Relaxed structures from a DFT study of these cases:
- the etch step (*Si)2(*SiH)SiCl + Cl2(g) → (*Si)2SiCl2 + *SiHCl (Cl2 breaking the Si-Si dimer bond) on Si(100)-(2×1), with one H on each dimer atom
- the etch step Cl2(g) → Cl (on a further Si) + Cl (on the site's own Si and its neighbour Si), with the surface's Si-Si (the named bond) parted (the first reaction of Cl2 near the Si-Si dimer bond of (*Si)2(*SiH)SiCl) on Si(100)-(2×1), with one H on each dimer atom

They can include metastable forms and reference structures, such as a clean host or a free molecule. Learned potentials proposed many of the starting structures, and made any amorphous part.

A slab (ClH23Si56), relaxed in r2SCAN+rVV10 with the first 32 atoms held:
80
Lattice="10.8715 0 0 0 10.8715 0 0 0 25" pbc="T T F"
H 0.806 0.806 6.005
H 6.239 0.804 6
H 1.912 1.912 6.005
H 7.35 1.914 6
H 3.524 3.524 6.005
H 8.957 3.522 6
H 4.63 4.63 6.005
H 10.068 4.632 6
H 0.804 6.239 6
H 6.242 6.242 6.005
H 7.348 7.348 6.005
H 1.914 7.35 6
H 3.522 8.957 6
H 8.959 8.959 6.005
H 4.632 10.068 6
H 10.066 10.066 6.005
Si 0 0 6.928
Si 5.436 0 6.928
Si 2.718 2.718 6.928
Si 8.154 2.718 6.928
Si 0 5.436 6.928
Si 5.436 5.436 6.928
Si 2.718 8.154 6.928
Si 8.154 8.154 6.928
Si 4.077 1.359 8.287
Si 9.513 1.359 8.287
Si 1.359 4.077 8.287
Si 6.795 4.077 8.287
Si 4.077 6.795 8.287
Si 9.513 6.795 8.287
Si 1.359 9.513 8.287
Si 6.795 9.513 8.287
Si 8.131 0.023 9.644
Si 5.461 2.693 9.643
Si 10.848 2.742 9.644
Si 8.176 5.413 9.643
Si 2.694 5.459 9.643
Si 0.022 8.131 9.643
Si 5.412 8.177 9.644
Si 2.741 10.85 9.643
Si 1.358 1.359 10.918
Si 4.078 4.076 10.914
Si 6.794 6.795 10.918
Si 9.513 9.513 10.919
Si 6.796 1.358 11.086
Si 9.51 4.077 11.082
Si 1.358 6.795 11.083
Si 4.077 9.515 11.083
Si 0.001 0 12.235
Si 2.723 2.716 12.232
Si 5.437 5.43 12.232
Si 8.154 8.153 12.235
Si 8.157 2.716 12.487
Si 10.866 5.439 12.482
Si 2.714 8.159 12.482
Si 5.437 10.869 12.487
Si 9.592 1.281 13.728
Si 4.002 1.432 13.727
Si 1.425 3.996 13.715
Si 6.722 4.152 13.727
Si 4.157 6.728 13.715
Si 9.435 6.872 13.729
Si 6.872 9.433 13.728
Si 1.281 9.59 13.729
Si 2.212 0.507 14.949
Si 0.509 2.21 14.95
Si 4.933 3.22 14.942
Si 3.228 4.926 14.907
Si 7.646 5.942 14.949
Si 5.943 7.644 14.95
Si 8.662 10.363 14.946
Si 10.366 8.659 14.95
H 2.592 0.13 16.341
H 0.131 2.596 16.34
H 8.024 5.562 16.342
H 5.556 8.022 16.34
H 10.743 8.282 16.343
H 8.283 10.743 16.339
H 5.282 2.871 16.35
Cl 2.682 5.471 16.844

A slab (Cl3H23Si56), relaxed in r2SCAN+rVV10 with the first 32 atoms held:
82
Lattice="10.8715 0 0 0 10.8715 0 0 0 25" pbc="T T F"
H 0.806 0.806 6.005
H 6.239 0.804 6
H 1.912 1.912 6.005
H 7.35 1.914 6
H 3.524 3.524 6.005
H 8.957 3.522 6
H 4.63 4.63 6.005
H 10.068 4.632 6
H 0.804 6.239 6
H 6.242 6.242 6.005
H 7.348 7.348 6.005
H 1.914 7.35 6
H 3.522 8.957 6
H 8.959 8.959 6.005
H 4.632 10.068 6
H 10.066 10.066 6.005
Si 0 0 6.928
Si 5.436 0 6.928
Si 2.718 2.718 6.928
Si 8.154 2.718 6.928
Si 0 5.436 6.928
Si 5.436 5.436 6.928
Si 2.718 8.154 6.928
Si 8.154 8.154 6.928
Si 4.077 1.359 8.287
Si 9.513 1.359 8.287
Si 1.359 4.077 8.287
Si 6.795 4.077 8.287
Si 4.077 6.795 8.287
Si 9.513 6.795 8.287
Si 1.359 9.513 8.287
Si 6.795 9.513 8.287
Si 8.131 0.023 9.644
Si 5.461 2.693 9.643
Si 10.847 2.742 9.643
Si 8.175 5.413 9.643
Si 2.695 5.459 9.643
Si 0.023 8.131 9.643
Si 5.412 8.176 9.644
Si 2.741 10.849 9.642
Si 1.357 1.358 10.916
Si 4.079 4.077 10.915
Si 6.794 6.794 10.92
Si 9.513 9.513 10.918
Si 6.796 1.359 11.086
Si 9.51 4.077 11.083
Si 1.359 6.795 11.084
Si 4.077 9.513 11.083
Si 2.723 2.714 12.227
Si 5.438 5.429 12.236
Si 8.155 8.153 12.233
Si 0.001 10.87 12.235
Si 8.155 2.717 12.489
Si 10.865 5.441 12.481
Si 2.715 8.158 12.484
Si 5.438 10.868 12.484
Si 9.592 1.281 13.728
Si 4 1.43 13.722
Si 1.422 3.992 13.709
Si 6.722 4.152 13.735
Si 4.162 6.733 13.721
Si 9.432 6.872 13.728
Si 6.873 9.433 13.726
Si 1.28 9.589 13.731
Si 2.213 0.506 14.948
Si 0.51 2.209 14.95
Si 4.936 3.209 14.946
Si 3.231 4.917 14.892
Si 8.661 10.363 14.947
Si 7.648 5.943 14.956
Si 5.948 7.649 14.957
Si 10.364 8.658 14.951
H 2.596 0.131 16.34
H 0.134 2.6 16.339
H 5.276 2.842 16.35
H 8.043 5.562 16.342
H 5.558 8.048 16.339
H 10.741 8.279 16.344
H 8.281 10.742 16.34
Cl 2.633 5.46 16.832
Cl 5.268 5.461 18.223
Cl 7.039 5.434 19.177

A slab (Cl3H23Si56), relaxed in r2SCAN+rVV10 with the first 32 atoms held:
82
Lattice="10.8715 0 0 0 10.8715 0 0 0 25" pbc="T T F"
H 0.806 0.806 6.005
H 6.239 0.804 6
H 1.912 1.912 6.005
H 7.35 1.914 6
H 3.524 3.524 6.005
H 8.957 3.522 6
H 4.63 4.63 6.005
H 10.068 4.632 6
H 0.804 6.239 6
H 6.242 6.242 6.005
H 7.348 7.348 6.005
H 1.914 7.35 6
H 3.522 8.957 6
H 8.959 8.959 6.005
H 4.632 10.068 6
H 10.066 10.066 6.005
Si 0 0 6.928
Si 5.436 0 6.928
Si 2.718 2.718 6.928
Si 8.154 2.718 6.928
Si 0 5.436 6.928
Si 5.436 5.436 6.928
Si 2.718 8.154 6.928
Si 8.154 8.154 6.928
Si 4.077 1.359 8.287
Si 9.513 1.359 8.287
Si 1.359 4.077 8.287
Si 6.795 4.077 8.287
Si 4.077 6.795 8.287
Si 9.513 6.795 8.287
Si 1.359 9.513 8.287
Si 6.795 9.513 8.287
Si 8.128 0.026 9.648
Si 0.004 2.735 9.644
Si 5.461 2.692 9.646
Si 8.16 5.421 9.636
Si 0.019 8.133 9.643
Si 5.42 8.15 9.643
Si 2.733 10.865 9.635
Si 2.692 5.462 9.651
Si 4.078 4.076 10.923
Si 9.51 9.513 10.921
Si 1.395 1.38 10.96
Si 9.525 4.093 11.027
Si 6.773 6.758 10.96
Si 4.062 9.501 11.026
Si 6.791 1.363 11.095
Si 1.35 6.802 11.088
Si 0.01 0.008 12.229
Si 8.143 8.143 12.231
Si 2.767 2.755 12.308
Si 5.4 5.386 12.309
Si 8.195 2.762 12.434
Si 5.392 10.829 12.433
Si 10.829 5.452 12.463
Si 2.701 8.196 12.461
Si 9.595 1.309 13.685
Si 1.364 4.014 13.714
Si 4.137 6.789 13.713
Si 9.42 6.89 13.747
Si 6.842 9.43 13.688
Si 1.262 9.602 13.746
Si 4.009 1.367 13.757
Si 6.785 4.143 13.758
H 6.865 1.287 14.508
Si 5.847 2.305 14.892
Si 10.297 8.727 14.942
Si 8.612 10.412 14.877
Si 2.191 0.507 14.984
Si 0.486 2.214 14.962
Si 2.733 5.418 14.985
Si 7.644 5.962 14.987
Si 5.936 7.665 14.962
Cl 1.56 6.581 16.228
H 0.09 2.603 16.345
Cl 3.845 4.313 16.331
H 5.543 8.062 16.344
H 8.243 10.786 16.273
H 2.556 0.126 16.378
H 8.022 5.6 16.383
H 10.548 8.474 16.384
Cl 6.01 2.147 16.953

A slab (Cl3H23Si56), relaxed in r2SCAN+rVV10 with the first 32 atoms held:
82
Lattice="10.8715 0 0 0 10.8715 0 0 0 25" pbc="T T F"
H 0.806 0.806 6.005
H 6.239 0.804 6
H 1.912 1.912 6.005
H 7.35 1.914 6
H 3.524 3.524 6.005
H 8.957 3.522 6
H 4.63 4.63 6.005
H 10.068 4.632 6
H 0.804 6.239 6
H 6.242 6.242 6.005
H 7.348 7.348 6.005
H 1.914 7.35 6
H 3.522 8.957 6
H 8.959 8.959 6.005
H 4.632 10.068 6
H 10.066 10.066 6.005
Si 0 0 6.928
Si 5.436 0 6.928
Si 2.718 2.718 6.928
Si 8.154 2.718 6.928
Si 0 5.436 6.928
Si 5.436 5.436 6.928
Si 2.718 8.154 6.928
Si 8.154 8.154 6.928
Si 4.077 1.359 8.287
Si 9.513 1.359 8.287
Si 1.359 4.077 8.287
Si 6.795 4.077 8.287
Si 4.077 6.795 8.287
Si 9.513 6.795 8.287
Si 1.359 9.513 8.287
Si 6.795 9.513 8.287
Si 8.131 0.023 9.644
Si 5.46 2.693 9.643
Si 10.848 2.742 9.643
Si 8.175 5.413 9.643
Si 2.695 5.459 9.644
Si 0.023 8.131 9.643
Si 5.412 8.176 9.643
Si 2.741 10.849 9.642
Si 1.357 1.358 10.915
Si 4.078 4.076 10.914
Si 6.794 6.795 10.919
Si 9.513 9.512 10.918
Si 6.796 1.359 11.086
Si 9.51 4.077 11.084
Si 1.359 6.795 11.084
Si 4.077 9.513 11.082
Si 2.722 2.714 12.227
Si 5.438 5.428 12.236
Si 8.154 8.154 12.234
Si 0 10.87 12.234
Si 8.155 2.718 12.49
Si 10.865 5.441 12.481
Si 2.714 8.158 12.484
Si 5.438 10.867 12.485
Si 9.591 1.281 13.728
Si 3.999 1.43 13.721
Si 1.422 3.992 13.709
Si 6.722 4.152 13.735
Si 4.162 6.732 13.719
Si 9.431 6.872 13.729
Si 6.871 9.433 13.727
Si 1.28 9.59 13.73
Si 2.213 0.506 14.947
Si 0.51 2.208 14.949
Si 4.936 3.208 14.946
Si 3.232 4.916 14.891
Si 8.661 10.363 14.948
Si 7.647 5.943 14.958
Si 5.946 7.648 14.956
Si 10.363 8.659 14.951
H 2.597 0.13 16.339
H 0.134 2.599 16.338
H 5.277 2.838 16.349
H 8.042 5.564 16.344
H 5.554 8.045 16.337
H 10.74 8.28 16.344
H 8.281 10.743 16.341
Cl 2.633 5.465 16.83
Cl 5.261 5.437 18.221
Cl 7.028 5.361 19.18

A slab (Cl3H23Si56), relaxed in r2SCAN+rVV10 with the first 32 atoms held:
82
Lattice="10.8715 0 0 0 10.8715 0 0 0 25" pbc="T T F"
H 0.806 0.806 6.005
H 6.239 0.804 6
H 1.912 1.912 6.005
H 7.35 1.914 6
H 3.524 3.524 6.005
H 8.957 3.522 6
H 4.63 4.63 6.005
H 10.068 4.632 6
H 0.804 6.239 6
H 6.242 6.242 6.005
H 7.348 7.348 6.005
H 1.914 7.35 6
H 3.522 8.957 6
H 8.959 8.959 6.005
H 4.632 10.068 6
H 10.066 10.066 6.005
Si 0 0 6.928
Si 5.436 0 6.928
Si 2.718 2.718 6.928
Si 8.154 2.718 6.928
Si 0 5.436 6.928
Si 5.436 5.436 6.928
Si 2.718 8.154 6.928
Si 8.154 8.154 6.928
Si 4.077 1.359 8.287
Si 9.513 1.359 8.287
Si 1.359 4.077 8.287
Si 6.795 4.077 8.287
Si 4.077 6.795 8.287
Si 9.513 6.795 8.287
Si 1.359 9.513 8.287
Si 6.795 9.513 8.287
Si 8.129 0.023 9.644
Si 5.46 2.692 9.643
Si 10.85 2.741 9.644
Si 8.176 5.413 9.643
Si 2.695 5.458 9.643
Si 0.022 8.132 9.642
Si 5.412 8.178 9.644
Si 2.741 10.85 9.644
Si 1.361 1.36 10.921
Si 4.076 4.072 10.916
Si 6.796 6.798 10.916
Si 9.512 9.513 10.917
Si 6.792 1.355 11.087
Si 9.511 4.076 11.081
Si 1.359 6.797 11.081
Si 4.078 9.517 11.084
Si 0 0 12.233
Si 2.728 2.712 12.242
Si 5.439 5.43 12.225
Si 8.155 8.155 12.236
Si 8.156 2.712 12.481
Si 10.87 5.439 12.478
Si 2.711 8.164 12.479
Si 5.434 10.869 12.496
Si 9.588 1.28 13.725
Si 4.001 1.428 13.748
Si 1.424 3.997 13.716
Si 6.721 4.147 13.717
Si 4.147 6.723 13.705
Si 9.443 6.874 13.725
Si 6.876 9.438 13.734
Si 1.28 9.594 13.73
Si 0.5 2.215 14.947
Si 4.939 3.225 14.946
Si 3.228 4.924 14.91
Si 7.662 5.925 14.938
Si 5.956 7.621 14.913
Si 2.197 0.511 14.958
Si 10.369 8.659 14.952
Si 8.667 10.364 14.955
H 0.117 2.603 16.335
H 8.023 5.557 16.338
H 5.57 7.941 16.334
H 10.749 8.278 16.343
H 8.294 10.75 16.346
H 2.534 0.135 16.359
H 5.307 2.901 16.352
Cl 2.695 5.483 16.844
Cl 5.194 9.912 17.255
Cl 4.778 0.688 18.357

A slab (Cl3H23Si56), relaxed in r2SCAN+rVV10 with the first 32 atoms held:
82
Lattice="10.8715 0 0 0 10.8715 0 0 0 25" pbc="T T F"
H 0.806 0.806 6.005
H 6.239 0.804 6
H 1.912 1.912 6.005
H 7.35 1.914 6
H 3.524 3.524 6.005
H 8.957 3.522 6
H 4.63 4.63 6.005
H 10.068 4.632 6
H 0.804 6.239 6
H 6.242 6.242 6.005
H 7.348 7.348 6.005
H 1.914 7.35 6
H 3.522 8.957 6
H 8.959 8.959 6.005
H 4.632 10.068 6
H 10.066 10.066 6.005
Si 0 0 6.928
Si 5.436 0 6.928
Si 2.718 2.718 6.928
Si 8.154 2.718 6.928
Si 0 5.436 6.928
Si 5.436 5.436 6.928
Si 2.718 8.154 6.928
Si 8.154 8.154 6.928
Si 4.077 1.359 8.287
Si 9.513 1.359 8.287
Si 1.359 4.077 8.287
Si 6.795 4.077 8.287
Si 4.077 6.795 8.287
Si 9.513 6.795 8.287
Si 1.359 9.513 8.287
Si 6.795 9.513 8.287
Si 8.13 0.024 9.643
Si 5.461 2.694 9.643
Si 10.846 2.742 9.643
Si 8.175 5.413 9.643
Si 2.696 5.459 9.643
Si 0.023 8.131 9.643
Si 5.412 8.175 9.644
Si 2.741 10.849 9.643
Si 1.356 1.359 10.915
Si 4.079 4.076 10.916
Si 6.793 6.791 10.921
Si 9.514 9.515 10.917
Si 6.796 1.36 11.086
Si 9.509 4.076 11.084
Si 1.361 6.796 11.082
Si 4.077 9.513 11.082
Si 0.002 -0.001 12.235
Si 2.719 2.717 12.226
Si 5.44 5.426 12.241
Si 8.15 8.158 12.23
Si 8.157 2.716 12.492
Si -0.001 5.437 12.478
Si 2.716 8.157 12.485
Si 5.436 10.87 12.483
Si 9.594 1.281 13.73
Si 3.998 1.434 13.716
Si 1.427 3.996 13.716
Si 6.719 4.142 13.744
Si 4.157 6.725 13.721
Si 9.445 6.882 13.715
Si 6.871 9.438 13.725
Si 1.284 9.592 13.731
Si 2.215 0.51 14.948
Si 3.226 4.924 14.918
Si 7.647 5.959 14.924
Si 10.367 8.662 14.95
Si 8.662 10.363 14.947
Si 0.511 2.211 14.951
Si 4.923 3.208 14.953
Si 5.939 7.655 14.951
H 2.602 0.137 16.34
H 0.131 2.599 16.341
H 5.251 2.808 16.349
H 8.086 5.612 16.32
H 5.566 8.029 16.344
H 10.741 8.274 16.341
H 8.282 10.738 16.341
Cl 2.659 5.483 16.839
Cl 6.496 5.069 17.9
Cl 5.259 4.425 19.358

A slab (Cl3H23Si56), relaxed in r2SCAN+rVV10 with the first 32 atoms held:
82
Lattice="10.8715 0 0 0 10.8715 0 0 0 25" pbc="T T F"
H 0.806 0.806 6.005
H 6.239 0.804 6
H 1.912 1.912 6.005
H 7.35 1.914 6
H 3.524 3.524 6.005
H 8.957 3.522 6
H 4.63 4.63 6.005
H 10.068 4.632 6
H 0.804 6.239 6
H 6.242 6.242 6.005
H 7.348 7.348 6.005
H 1.914 7.35 6
H 3.522 8.957 6
H 8.959 8.959 6.005
H 4.632 10.068 6
H 10.066 10.066 6.005
Si 0 0 6.928
Si 5.436 0 6.928
Si 2.718 2.718 6.928
Si 8.154 2.718 6.928
Si 0 5.436 6.928
Si 5.436 5.436 6.928
Si 2.718 8.154 6.928
Si 8.154 8.154 6.928
Si 4.077 1.359 8.287
Si 9.513 1.359 8.287
Si 1.359 4.077 8.287
Si 6.795 4.077 8.287
Si 4.077 6.795 8.287
Si 9.513 6.795 8.287
Si 1.359 9.513 8.287
Si 6.795 9.513 8.287
Si 8.129 0.023 9.644
Si 5.46 2.692 9.644
Si 10.85 2.741 9.643
Si 8.176 5.414 9.643
Si 2.695 5.457 9.643
Si 0.021 8.131 9.643
Si 5.412 8.179 9.643
Si 2.742 10.85 9.643
Si 1.362 1.36 10.919
Si 4.077 4.072 10.916
Si 6.795 6.799 10.918
Si 9.509 9.512 10.918
Si 6.792 1.354 11.088
Si 9.511 4.076 11.08
Si 1.36 6.795 11.081
Si 4.08 9.518 11.085
Si -0.001 0 12.228
Si 2.728 2.711 12.241
Si 5.437 5.432 12.226
Si 8.153 8.154 12.241
Si 8.156 2.714 12.481
Si 10.869 5.437 12.477
Si 2.717 8.16 12.477
Si 5.436 10.869 12.5
Si 9.592 1.282 13.722
Si 4.002 1.429 13.749
Si 1.425 3.997 13.715
Si 6.722 4.151 13.716
Si 4.157 6.728 13.711
Si 9.44 6.869 13.725
Si 6.873 9.434 13.744
Si 1.282 9.591 13.719
Si 0.504 2.213 14.946
Si 4.939 3.23 14.943
Si 3.229 4.928 14.906
Si 7.655 5.93 14.941
Si 5.949 7.627 14.948
Si 10.376 8.652 14.944
Si 8.679 10.359 14.947
Si 2.197 0.505 14.951
H 2.528 0.109 16.347
H 0.122 2.597 16.336
H 8.028 5.55 16.335
H 5.565 7.972 16.347
H 10.756 8.278 16.337
H 8.331 10.739 16.347
H 5.309 2.92 16.352
Cl 2.688 5.476 16.844
Cl 5.443 10.729 17.149
Cl 4.438 1.026 18.419

A slab (Cl3H23Si56), relaxed in r2SCAN+rVV10 with the first 32 atoms held:
82
Lattice="10.8715 0 0 0 10.8715 0 0 0 27.5" pbc="T T F"
H 0.806 0.806 6.005
H 6.239 0.804 6
H 1.912 1.912 6.005
H 7.35 1.914 6
H 3.524 3.524 6.005
H 8.957 3.522 6
H 4.63 4.63 6.005
H 10.068 4.632 6
H 0.804 6.239 6
H 6.242 6.242 6.005
H 7.348 7.348 6.005
H 1.914 7.35 6
H 3.522 8.957 6
H 8.959 8.959 6.005
H 4.632 10.068 6
H 10.066 10.066 6.005
Si 0 0 6.928
Si 5.436 0 6.928
Si 2.718 2.718 6.928
Si 8.154 2.718 6.928
Si 0 5.436 6.928
Si 5.436 5.436 6.928
Si 2.718 8.154 6.928
Si 8.154 8.154 6.928
Si 4.077 1.359 8.287
Si 9.513 1.359 8.287
Si 1.359 4.077 8.287
Si 6.795 4.077 8.287
Si 4.077 6.795 8.287
Si 9.513 6.795 8.287
Si 1.359 9.513 8.287
Si 6.795 9.513 8.287
Si 8.131 0.023 9.644
Si 5.461 2.693 9.643
Si 10.847 2.742 9.643
Si 8.175 5.413 9.643
Si 2.695 5.459 9.643
Si 0.023 8.131 9.643
Si 5.412 8.176 9.644
Si 2.741 10.849 9.642
Si 1.357 1.358 10.916
Si 4.079 4.077 10.915
Si 6.794 6.794 10.919
Si 9.513 9.513 10.918
Si 6.796 1.359 11.086
Si 9.51 4.077 11.083
Si 1.359 6.795 11.084
Si 4.077 9.513 11.083
Si 2.723 2.714 12.227
Si 5.438 5.429 12.236
Si 8.155 8.153 12.233
Si 0.001 10.87 12.235
Si 8.155 2.717 12.489
Si 10.865 5.441 12.481
Si 2.715 8.158 12.484
Si 5.438 10.868 12.484
Si 9.592 1.281 13.728
Si 4 1.43 13.722
Si 1.422 3.992 13.709
Si 6.722 4.152 13.735
Si 4.162 6.733 13.721
Si 9.432 6.872 13.728
Si 6.873 9.433 13.726
Si 1.28 9.589 13.731
Si 2.213 0.506 14.948
Si 0.51 2.209 14.95
Si 4.936 3.209 14.946
Si 3.231 4.917 14.892
Si 8.661 10.363 14.947
Si 7.648 5.943 14.956
Si 5.948 7.649 14.957
Si 10.364 8.658 14.951
H 2.596 0.131 16.34
H 0.134 2.6 16.339
H 5.276 2.842 16.35
H 8.043 5.562 16.342
H 5.558 8.048 16.339
H 10.741 8.279 16.344
H 8.281 10.742 16.34
Cl 2.633 5.46 16.832
Cl 5.268 5.461 18.223
Cl 7.039 5.434 19.177

A slab (Cl3H23Si56), relaxed in r2SCAN+rVV10 with the first 32 atoms held:
82
Lattice="10.8715 0 0 0 10.8715 0 0 0 27.5" pbc="T T F"
H 0.806 0.806 6.005
H 6.239 0.804 6
H 1.912 1.912 6.005
H 7.35 1.914 6
H 3.524 3.524 6.005
H 8.957 3.522 6
H 4.63 4.63 6.005
H 10.068 4.632 6
H 0.804 6.239 6
H 6.242 6.242 6.005
H 7.348 7.348 6.005
H 1.914 7.35 6
H 3.522 8.957 6
H 8.959 8.959 6.005
H 4.632 10.068 6
H 10.066 10.066 6.005
Si 0 0 6.928
Si 5.436 0 6.928
Si 2.718 2.718 6.928
Si 8.154 2.718 6.928
Si 0 5.436 6.928
Si 5.436 5.436 6.928
Si 2.718 8.154 6.928
Si 8.154 8.154 6.928
Si 4.077 1.359 8.287
Si 9.513 1.359 8.287
Si 1.359 4.077 8.287
Si 6.795 4.077 8.287
Si 4.077 6.795 8.287
Si 9.513 6.795 8.287
Si 1.359 9.513 8.287
Si 6.795 9.513 8.287
Si 8.129 0.023 9.644
Si 5.46 2.692 9.643
Si 10.85 2.741 9.644
Si 8.176 5.413 9.643
Si 2.695 5.458 9.644
Si 0.022 8.132 9.642
Si 5.412 8.178 9.644
Si 2.741 10.851 9.644
Si 1.361 1.36 10.921
Si 4.076 4.072 10.915
Si 6.796 6.798 10.917
Si 9.513 9.513 10.918
Si 6.792 1.355 11.087
Si 9.511 4.076 11.081
Si 1.359 6.796 11.081
Si 4.078 9.517 11.084
Si 0 0 12.233
Si 2.727 2.712 12.241
Si 5.439 5.43 12.225
Si 8.155 8.155 12.236
Si 8.156 2.712 12.481
Si 10.87 5.439 12.479
Si 2.711 8.164 12.479
Si 5.434 10.869 12.496
Si 9.588 1.28 13.725
Si 4.001 1.428 13.748
Si 1.424 3.997 13.716
Si 6.721 4.147 13.717
Si 4.148 6.723 13.704
Si 9.442 6.874 13.725
Si 6.876 9.439 13.734
Si 1.28 9.594 13.729
Si 0.5 2.214 14.947
Si 4.939 3.225 14.946
Si 3.228 4.924 14.909
Si 7.662 5.925 14.937
Si 5.956 7.621 14.913
Si 2.199 0.51 14.959
Si 10.369 8.659 14.952
Si 8.667 10.364 14.956
H 0.117 2.602 16.335
H 8.022 5.557 16.338
H 5.569 7.939 16.333
H 10.749 8.278 16.343
H 8.295 10.751 16.347
H 2.539 0.135 16.358
H 5.306 2.901 16.352
Cl 2.695 5.483 16.844
Cl 5.203 9.899 17.258
Cl 4.8 0.685 18.349

A slab (Cl3H23Si56), relaxed in r2SCAN+rVV10 with the first 32 atoms held:
82
Lattice="10.8715 0 0 0 10.8715 0 0 0 27.5" pbc="T T F"
H 0.806 0.806 6.005
H 6.239 0.804 6
H 1.912 1.912 6.005
H 7.35 1.914 6
H 3.524 3.524 6.005
H 8.957 3.522 6
H 4.63 4.63 6.005
H 10.068 4.632 6
H 0.804 6.239 6
H 6.242 6.242 6.005
H 7.348 7.348 6.005
H 1.914 7.35 6
H 3.522 8.957 6
H 8.959 8.959 6.005
H 4.632 10.068 6
H 10.066 10.066 6.005
Si 0 0 6.928
Si 5.436 0 6.928
Si 2.718 2.718 6.928
Si 8.154 2.718 6.928
Si 0 5.436 6.928
Si 5.436 5.436 6.928
Si 2.718 8.154 6.928
Si 8.154 8.154 6.928
Si 4.077 1.359 8.287
Si 9.513 1.359 8.287
Si 1.359 4.077 8.287
Si 6.795 4.077 8.287
Si 4.077 6.795 8.287
Si 9.513 6.795 8.287
Si 1.359 9.513 8.287
Si 6.795 9.513 8.287
Si 8.136 0.018 9.637
Si 5.458 2.696 9.645
Si 10.866 2.743 9.635
Si 8.165 5.423 9.646
Si 5.411 8.159 9.635
Si 2.73 10.86 9.646
Si 2.692 5.462 9.651
Si 0.027 8.126 9.651
Si 1.372 1.388 10.945
Si 4.075 4.078 10.925
Si 6.766 6.781 10.945
Si 9.513 9.512 10.919
Si 9.553 4.108 11.047
Si 4.046 9.473 11.046
Si 6.8 1.354 11.069
Si 1.361 6.792 11.107
Si 0.004 0.011 12.228
Si 8.143 8.149 12.228
Si 2.742 2.75 12.288
Si 5.403 5.412 12.288
Si 8.22 2.733 12.401
Si 5.421 10.805 12.4
Si 0 5.447 12.52
Si 2.706 8.155 12.519
Si 4.004 1.312 13.654
Si 9.596 1.319 13.69
Si 6.84 4.149 13.655
Si 9.426 6.91 13.748
Si 6.835 9.43 13.69
Si 1.244 9.599 13.748
Si 1.43 4.006 13.802
Si 4.146 6.726 13.8
Si 5.279 2.872 14.796
H 4.227 3.922 14.95
Si 10.242 8.783 14.936
Si 8.565 10.461 14.879
Si 2.213 0.493 14.96
Si 0.501 2.192 14.976
Si 7.66 5.941 14.96
Si 5.961 7.653 14.975
Si 2.749 5.407 15.2
Cl 1.36 6.78 15.931
H 2.622 0.117 16.343
H 8.036 5.533 16.344
H 8.19 10.836 16.271
H 0.102 2.545 16.369
H 5.608 8.052 16.368
H 10.456 8.57 16.392
Cl 5.907 2.243 16.657
Cl 3.399 4.779 17.08

A slab (Cl3H23Si56), relaxed in r2SCAN+rVV10 with the first 32 atoms held:
82
Lattice="10.8715 0 0 0 10.8715 0 0 0 27.5" pbc="T T F"
H 0.806 0.806 6.006
H 6.239 0.804 6
H 1.912 1.912 6.006
H 7.35 1.914 6
H 3.524 3.524 6.006
H 8.957 3.522 6
H 4.63 4.63 6.006
H 10.068 4.632 6
H 0.804 6.239 6
H 6.242 6.242 6.006
H 7.348 7.348 6.006
H 1.914 7.35 6
H 3.522 8.957 6
H 8.959 8.959 6.006
H 4.632 10.068 6
H 10.066 10.066 6.006
Si 0 0 6.928
Si 5.436 0 6.928
Si 2.718 2.718 6.928
Si 8.154 2.718 6.928
Si 0 5.436 6.928
Si 5.436 5.436 6.928
Si 2.718 8.154 6.928
Si 8.154 8.154 6.928
Si 4.077 1.359 8.287
Si 9.513 1.359 8.287
Si 1.359 4.077 8.287
Si 6.795 4.077 8.287
Si 4.077 6.795 8.287
Si 9.513 6.795 8.287
Si 1.359 9.513 8.287
Si 6.795 9.513 8.287
Si 8.128 0.026 9.649
Si 0.004 2.735 9.645
Si 5.462 2.692 9.646
Si 8.16 5.421 9.637
Si 0.02 8.133 9.643
Si 5.42 8.15 9.644
Si 2.733 10.865 9.636
Si 2.693 5.462 9.651
Si 4.078 4.075 10.924
Si 9.51 9.513 10.923
Si 1.395 1.38 10.962
Si 9.526 4.093 11.028
Si 6.773 6.759 10.961
Si 4.063 9.501 11.028
Si 6.791 1.363 11.096
Si 1.351 6.802 11.089
Si 0.011 0.008 12.232
Si 8.143 8.143 12.234
Si 2.767 2.754 12.31
Si 5.402 5.386 12.31
Si 8.195 2.762 12.436
Si 5.392 10.83 12.436
Si 10.83 5.452 12.466
Si 2.702 8.195 12.464
Si 9.595 1.309 13.688
Si 1.365 4.013 13.717
Si 4.138 6.786 13.717
Si 6.842 9.431 13.692
Si 1.263 9.601 13.749
Si 4.008 1.367 13.759
Si 6.786 4.144 13.76
Si 9.42 6.89 13.75
H 6.862 1.289 14.502
Si 5.846 2.307 14.891
Si 10.298 8.726 14.944
Si 8.613 10.412 14.882
Si 2.191 0.507 14.987
Si 0.487 2.213 14.965
Si 2.735 5.415 14.991
Si 7.644 5.962 14.99
Si 5.937 7.664 14.966
Cl 1.564 6.582 16.231
H 0.092 2.602 16.349
Cl 3.846 4.307 16.335
H 5.545 8.06 16.347
H 8.246 10.783 16.278
H 2.557 0.129 16.381
H 8.02 5.598 16.387
H 10.547 8.473 16.387
Cl 6.012 2.148 16.952
